Relaxed structures: Pca21 ZrO2(110) on P2/c MgWO4(110)

1 cell of ZrO2(110) on 1 of MgWO4(110), with [001] along [001]; the film is strained by +0.2% and −3.5% in the plane and +1.3% along its normal. The learned potential PET-MAD placed the film on the substrate, for up to three pairs of terminations. DFT then relaxed up to 6 Å on each side of the interface, with the rest of the substrate held and the rest of the film rigid, and the same atoms of each slab alone.

The interface (12 Mg, 88 O, 12 W and 20 Zr atoms), relaxed in r2SCAN+rVV10:
132
Lattice="4.9077 0 0 -0.0356 7.3233 0 0 0 53.76" pbc="T T F"
O 3.62 5.766 6.889
O 4.141 1.623 6.977
Mg 3.893 3.64 7.548
W 3.621 0.046 7.697
O 1.949 0.399 8.087
O 0.702 4.314 8.188
O 2.916 3.335 9.292
O 4.423 7.082 9.26
W 1.337 4.274 9.834
Mg 1.281 0.541 9.957
O 0.424 2.377 10.125
O 2.045 5.898 10.093
O 4.675 4.605 10.875
O 3.01 1.111 10.961
Mg 3.738 6.408 11.123
W 3.785 2.708 11.18
O 2.236 3.671 11.671
O 0.565 0.013 11.844
O 4.506 2.607 12.817
O 2.833 6.281 12.954
Mg 1.298 3.538 13.51
W 1.28 7.255 13.464
O 2.052 1.552 13.686
O 0.379 5.346 13.724
O 4.671 0.247 14.518
O 2.998 4.041 14.555
Mg 3.752 2.055 14.732
W 3.734 5.661 14.778
O 2.182 6.636 15.288
O 0.544 2.985 15.425
O 4.47 5.57 16.411
O 2.833 1.92 16.548
W 1.28 2.894 17.058
Mg 1.262 6.501 17.104
O 0.379 0.985 17.318
O 2.016 4.515 17.281
O 4.636 3.209 18.113
O 2.963 7.003 18.15
Mg 3.716 5.017 18.326
W 3.734 1.3 18.372
O 2.182 2.275 18.883
O 0.509 5.948 19.02
O 4.47 1.209 20.005
O 2.797 4.882 20.142
Mg 1.262 2.14 20.698
W 1.245 5.857 20.653
O 2.016 0.154 20.875
O 0.343 3.948 20.912
O 2.963 2.642 21.744
O 4.6 6.172 21.707
Mg 3.716 0.657 21.921
W 3.699 4.263 21.966
O 2.146 5.237 22.477
O 0.509 1.587 22.614
O 4.435 4.174 23.592
O 2.778 0.514 23.748
W 1.235 1.506 24.25
Mg 1.227 5.124 24.287
O 1.983 3.113 24.469
O 0.288 6.92 24.53
O 4.59 1.814 25.298
O 2.929 5.611 25.345
Mg 3.708 3.632 25.52
W 3.643 7.231 25.575
O 2.126 0.879 26.082
O 0.505 4.61 26.17
O 4.299 7.153 27.25
O 2.808 3.445 27.325
W 1.251 4.336 27.779
Mg 1.18 0.734 27.906
O 0.421 2.599 27.962
O 1.926 6.062 28.133
O 4.599 4.786 28.866
Zr 3.745 2.677 29.27
O 2.469 1.057 29.441
Zr 3.604 6.484 29.444
O 4.895 0.731 29.658
O 2.083 3.927 29.69
O 4.425 3.217 31.097
O 2.403 6.255 31.085
Zr 1.214 0.631 31.32
O 4.85 6.029 31.285
Zr 1.226 4.389 31.477
O 1.913 2.406 32.006
O 4.336 0.899 32.441
Zr 3.666 6.268 33.002
Zr 3.695 2.699 33.105
O 2.445 4.564 33.208
O 1.828 7.302 33.321
O -0.009 4.413 33.364
O 2.465 2.386 34.797
O 4.3 6.847 34.83
O 0.008 2.257 34.917
Zr 1.237 4.109 35.043
Zr 1.257 0.565 35.17
O 1.856 5.921 35.727
O 4.319 4.418 36.119
Zr 3.703 2.447 36.678
Zr 3.678 6.224 36.806
O 2.47 0.751 36.933
O 1.864 3.487 37.019
O 0.02 0.626 37.054
O 4.318 3.038 38.529
O 2.448 5.9 38.496
O -0.009 5.772 38.617
Zr 1.255 0.3 38.743
Zr 1.24 4.079 38.869
O 1.875 2.112 39.427
O 4.338 0.609 39.819
Zr 3.686 5.962 40.377
Zr 3.696 2.416 40.505
O 2.453 4.266 40.633
O 1.847 7.002 40.718
O 0.003 4.14 40.754
O 2.467 2.092 42.195
O 4.287 6.56 42.239
O 0.018 1.958 42.294
Zr 1.228 3.832 42.403
Zr 1.243 0.24 42.545
O 1.81 5.606 43.176
O 4.255 4.13 43.441
Zr 3.717 2.172 44.052
O 2.495 0.426 44.319
Zr 3.69 5.873 44.336
O 1.763 3.118 44.376
O 0.008 0.388 44.477
O 4.197 2.925 45.843
O 0.056 5.58 45.994
O 2.461 5.585 45.994
Zr 1.29 7.262 45.961
Zr 1.109 3.629 46.122
O 1.511 1.722 46.885

The strained slab of Pca21 ZrO2(110) alone (40 O and 20 Zr atoms), relaxed in r2SCAN+rVV10:
60
Lattice="4.9077 0 0 -0.0356 7.3233 0 0 0 32" pbc="T T F"
O 3.956 4.8 6.891
Zr 3.581 2.902 7.644
O 2.535 0.943 7.785
O 0.035 0.953 7.793
Zr 3.745 6.594 7.807
O 1.748 3.583 7.952
O 2.442 6.145 9.3
Zr 1.272 0.663 9.445
O 4.217 3.416 9.4
O 0.018 6.103 9.448
Zr 1.253 4.36 9.723
O 1.8 2.405 10.354
O 4.272 0.925 10.584
Zr 3.675 6.29 11.225
Zr 3.686 2.699 11.368
O 2.465 4.572 11.484
O 1.824 7.289 11.539
O 0.006 4.444 11.587
O 2.466 2.39 13.025
O 0.009 2.261 13.146
O 4.301 6.851 13.058
Zr 1.238 4.112 13.272
Zr 1.258 0.569 13.398
O 1.857 5.925 13.956
O 4.32 4.422 14.348
Zr 3.704 2.451 14.906
Zr 3.679 6.228 15.034
O 2.471 0.755 15.162
O 1.865 3.491 15.247
O 0.022 0.63 15.282
O 2.449 5.904 16.725
O 4.319 3.042 16.758
O -0.008 5.776 16.845
Zr 1.256 0.304 16.971
Zr 1.241 4.083 17.098
O 1.876 2.116 17.656
O 4.339 0.613 18.047
Zr 3.687 5.966 18.606
Zr 3.697 2.42 18.734
O 2.454 4.269 18.861
O 1.848 7.005 18.947
O 0.004 4.144 18.982
O 2.468 2.096 20.424
O 0.019 1.962 20.523
O 4.288 6.564 20.468
Zr 1.229 3.836 20.632
Zr 1.244 0.244 20.774
O 1.811 5.61 21.404
O 4.256 4.134 21.67
Zr 3.718 2.176 22.28
O 2.496 0.43 22.548
O 1.764 3.122 22.604
Zr 3.691 5.877 22.564
O 0.009 0.392 22.706
O 4.198 2.929 24.072
O 0.057 5.584 24.222
O 2.462 5.588 24.223
Zr 1.291 7.266 24.189
Zr 1.11 3.633 24.35
O 1.512 1.726 25.114

The interface (12 Mg, 88 O, 12 W and 20 Zr atoms), relaxed in r2SCAN+rVV10:
132
Lattice="4.9077 0 0 -0.0356 7.3233 0 0 0 53.76" pbc="T T F"
O 3.62 5.766 7.189
O 4.141 1.623 7.277
Mg 3.893 3.64 7.848
W 3.621 0.046 7.997
O 1.949 0.399 8.387
O 0.702 4.314 8.488
O 2.916 3.335 9.591
O 4.423 7.082 9.559
W 1.337 4.274 10.133
Mg 1.281 0.541 10.256
O 0.424 2.377 10.425
O 2.045 5.898 10.393
O 4.675 4.605 11.175
O 3.01 1.111 11.26
Mg 3.738 6.408 11.423
W 3.785 2.708 11.48
O 2.236 3.671 11.971
O 0.565 0.013 12.144
O 4.506 2.607 13.116
O 2.833 6.281 13.253
Mg 1.298 3.538 13.809
W 1.28 7.255 13.764
O 2.052 1.552 13.986
O 0.379 5.346 14.023
O 4.671 0.247 14.818
O 2.998 4.041 14.855
Mg 3.752 2.055 15.032
W 3.734 5.661 15.078
O 2.182 6.636 15.588
O 0.544 2.985 15.725
O 4.47 5.57 16.711
O 2.833 1.92 16.848
W 1.28 2.894 17.358
Mg 1.262 6.501 17.404
O 0.379 0.985 17.618
O 2.016 4.515 17.58
O 4.636 3.209 18.412
O 2.963 7.003 18.45
Mg 3.716 5.017 18.626
W 3.734 1.3 18.672
O 2.182 2.275 19.182
O 0.509 5.948 19.319
O 4.47 1.209 20.305
O 2.797 4.882 20.442
Mg 1.262 2.14 20.998
W 1.245 5.857 20.953
O 2.016 0.154 21.175
O 0.343 3.948 21.212
O 2.963 2.642 22.044
O 4.6 6.172 22.006
Mg 3.716 0.657 22.221
W 3.699 4.263 22.266
O 2.146 5.237 22.777
O 0.509 1.587 22.914
O 4.438 4.173 23.892
O 2.785 0.522 24.044
W 1.244 1.501 24.546
Mg 1.227 5.126 24.591
O 1.98 3.117 24.767
O 0.297 6.924 24.842
O 4.606 1.81 25.624
O 2.935 5.617 25.628
Mg 3.711 3.623 25.804
W 3.647 7.235 25.895
O 2.143 0.902 26.375
O 0.497 4.581 26.495
O 2.874 3.479 27.638
O 4.309 7.122 27.562
W 1.33 4.37 28.066
Mg 1.149 0.747 28.186
O 1.941 6.131 28.27
O 0.483 2.65 28.412
O -0.015 4.817 29.436
O 2.487 1.179 29.581
Zr 3.794 2.698 29.719
Zr 3.492 6.423 29.768
O 2.434 4.287 29.924
O 4.845 0.647 30.06
O 1.998 6.512 31.114
Zr 1.309 1.033 31.542
O -0.012 2.858 31.507
Zr 1.188 4.59 31.532
O 4.37 5.746 31.747
O 2.457 2.689 31.847
O 0.05 0.753 33.205
O 1.936 5.125 33.324
O 2.505 0.569 33.425
Zr 3.703 2.437 33.483
Zr 3.716 6.233 33.611
O 4.411 4.243 34.086
O 1.904 2.743 34.577
Zr 1.288 0.772 35.135
Zr 1.262 4.55 35.263
O 0.019 6.399 35.39
O 4.356 1.812 35.476
O 2.477 6.274 35.511
O 1.903 1.363 36.986
O 0.033 4.225 36.954
O 2.483 4.097 37.074
Zr 3.712 5.948 37.2
Zr 3.732 2.404 37.327
O 4.367 0.437 37.884
O 1.887 6.257 38.276
Zr 1.27 4.287 38.834
Zr 1.281 0.741 38.963
O 0.038 2.59 39.09
O 2.496 2.466 39.211
O 4.339 5.327 39.176
O 0.051 0.416 40.653
O 1.886 4.878 40.686
O 2.501 0.288 40.774
Zr 3.731 2.139 40.9
Zr 3.715 5.919 41.026
O 4.35 3.952 41.584
O 1.907 2.444 41.967
Zr 1.267 0.448 42.476
Zr 1.286 4.279 42.623
O 0.016 6.095 42.777
O 4.37 1.53 42.873
O 2.475 6.006 42.934
O 1.949 1.031 44.336
O 0.064 3.923 44.324
O 2.487 3.848 44.432
Zr 3.731 2.163 44.742
Zr 3.733 5.644 44.738
O 4.411 0.17 45.234
O 2.015 5.992 45.971
Zr 1.307 0.607 46.139
Zr 1.204 3.959 46.107
O 0.057 2.277 46.362
O 4.495 5.019 46.545
O 2.459 2.197 46.584

The strained slab of Pca21 ZrO2(110) alone (40 O and 20 Zr atoms), relaxed in r2SCAN+rVV10:
60
Lattice="4.9077 0 0 -0.0356 7.3233 0 0 0 30.24" pbc="T T F"
O -0.004 4.505 6.617
O 2.043 1.674 6.657
O 2.497 4.404 6.846
Zr 3.733 6.088 7.049
Zr 3.661 2.729 7.08
O 4.486 0.704 7.235
O 1.928 6.523 7.952
Zr 1.293 1.042 8.461
Zr 1.263 4.529 8.452
O 0.033 2.842 8.76
O 2.516 2.761 8.877
O 4.375 5.661 8.859
O 0.047 0.686 10.265
O 1.889 5.163 10.325
O 2.496 0.587 10.429
Zr 3.748 2.407 10.57
Zr 3.691 6.238 10.717
O 4.343 4.246 11.232
O 1.901 2.741 11.614
Zr 1.285 0.77 12.172
Zr 1.259 4.547 12.3
O 0.017 6.397 12.427
O 4.354 1.81 12.513
O 2.474 6.272 12.548
O 1.9 1.361 14.023
O 0.03 4.223 13.991
O 2.48 4.095 14.111
Zr 3.709 5.946 14.237
Zr 3.729 2.402 14.364
O 4.364 0.435 14.922
O 1.884 6.255 15.313
Zr 1.268 4.285 15.872
Zr 1.278 0.739 16
O 0.035 2.588 16.127
O 2.493 2.463 16.248
O 4.337 5.324 16.213
O 0.049 0.414 17.69
O 1.883 4.876 17.723
O 2.498 0.286 17.811
Zr 3.728 2.137 17.937
Zr 3.712 5.917 18.063
O 4.347 3.95 18.621
O 1.904 2.441 19.005
Zr 1.265 0.446 19.513
Zr 1.283 4.276 19.66
O 0.014 6.093 19.814
O 4.367 1.528 19.91
O 2.472 6.004 19.971
O 1.946 1.029 21.373
O 0.061 3.921 21.361
O 2.484 3.846 21.469
Zr 3.729 2.16 21.779
Zr 3.73 5.641 21.775
O 4.408 0.168 22.271
O 2.012 5.99 23.009
Zr 1.201 3.957 23.144
Zr 1.304 0.604 23.176
O 0.055 2.275 23.399
O 2.457 2.195 23.621
O 4.492 5.017 23.582

The interface (12 Mg, 88 O, 12 W and 20 Zr atoms), relaxed in r2SCAN+rVV10:
132
Lattice="4.9077 0 0 -0.0356 7.3233 0 0 0 53.76" pbc="T T F"
O 0.696 4.562 6.917
O 2.887 3.343 8.156
W 1.377 4.323 8.451
O 2.064 6.041 8.807
O 0.525 2.422 8.859
Mg 1.477 0.68 9.017
O 4.712 4.629 9.635
O 3.265 1.077 9.67
W 3.843 2.811 9.952
Mg 3.684 6.301 10.044
O 2.331 3.688 10.558
O 0.55 7.303 10.67
O 4.561 2.617 11.6
O 2.819 6.275 11.818
Mg 1.321 3.545 12.299
W 1.272 7.258 12.322
O 2.065 1.538 12.507
O 0.365 5.347 12.563
O 4.671 0.247 13.358
O 2.998 4.041 13.396
Mg 3.752 2.055 13.572
W 3.734 5.661 13.618
O 2.182 6.636 14.129
O 0.544 2.985 14.266
O 4.47 5.57 15.251
O 2.833 1.92 15.388
W 1.28 2.894 15.899
Mg 1.262 6.501 15.944
O 2.016 4.515 16.121
O 0.379 0.985 16.158
O 4.636 3.209 16.953
O 2.963 7.003 16.99
W 3.734 1.3 17.212
Mg 3.716 5.017 17.167
O 2.182 2.275 17.723
O 0.509 5.948 17.86
O 4.47 1.209 18.846
O 2.797 4.882 18.983
Mg 1.262 2.14 19.539
W 1.245 5.857 19.493
O 2.016 0.154 19.715
O 0.343 3.948 19.753
O 4.6 6.172 20.547
O 2.963 2.642 20.584
Mg 3.716 0.657 20.761
W 3.699 4.263 20.807
O 2.146 5.237 21.317
O 0.509 1.587 21.454
O 4.434 4.172 22.44
O 2.797 0.521 22.577
W 1.245 1.496 23.087
Mg 1.227 5.102 23.133
O 1.981 3.117 23.31
O 0.308 6.91 23.347
O 4.605 1.809 24.144
O 2.936 5.59 24.197
Mg 3.702 3.614 24.382
W 3.656 7.218 24.397
O 2.14 0.88 24.911
O 0.527 4.587 25.042
O 4.343 7.136 26.037
O 2.8 3.433 26.247
Mg 1.13 0.799 26.683
W 1.254 4.528 26.68
O 0.255 2.633 26.796
O 1.933 6.166 26.937
O 4.647 4.801 27.749
W 3.741 2.705 27.99
O 2.515 1.354 28.069
Mg 3.632 6.56 28.188
O 4.847 0.894 28.444
O 2.145 3.909 28.449
O 4.31 3.193 29.669
O 2.377 6.324 29.782
Zr 1.142 0.639 30.063
O 4.841 6.099 30.119
Zr 1.183 4.507 30.189
O 1.81 2.47 30.705
O 4.293 0.967 31.217
Zr 3.571 6.311 31.705
Zr 3.539 2.697 31.855
O 2.326 4.637 31.936
O 4.783 4.357 32.023
O 1.829 0.079 32.077
O 2.336 2.454 33.524
O 4.221 6.839 33.565
O 4.786 2.277 33.681
Zr 1.087 4.155 33.767
Zr 1.133 0.601 33.902
O 1.741 5.949 34.454
O 4.193 4.452 34.848
Zr 3.576 2.482 35.407
Zr 3.551 6.259 35.535
O 2.344 0.786 35.662
O 1.738 3.522 35.748
O 4.801 0.66 35.783
O 2.322 5.935 37.225
O 4.192 3.073 37.258
O 4.771 5.806 37.346
Zr 1.129 0.334 37.472
Zr 1.113 4.114 37.598
O 1.748 2.147 38.156
O 4.211 0.644 38.548
Zr 3.559 5.996 39.106
Zr 3.569 2.45 39.234
O 2.327 4.3 39.362
O 1.72 7.036 39.447
O 4.784 4.175 39.483
O 2.34 2.126 40.925
O 4.79 1.998 41.046
O 4.175 6.587 40.958
Zr 1.112 3.849 41.172
Zr 1.132 0.305 41.298
O 1.731 5.662 41.856
O 4.195 4.153 42.239
Zr 3.556 2.158 42.748
Zr 3.575 5.988 42.894
O 2.341 0.481 43.048
O 1.751 3.24 43.145
O 4.799 0.393 43.206
O 4.238 2.74 44.608
O 2.353 5.633 44.596
O 4.776 5.558 44.704
Zr 1.149 0.03 45.01
Zr 1.112 3.872 45.014
O 1.792 1.88 45.506
O 4.339 0.378 46.243
Zr 3.596 2.316 46.411
Zr 3.493 5.669 46.379
O 2.346 3.986 46.634
O 1.876 6.729 46.817
O 4.748 3.907 46.855
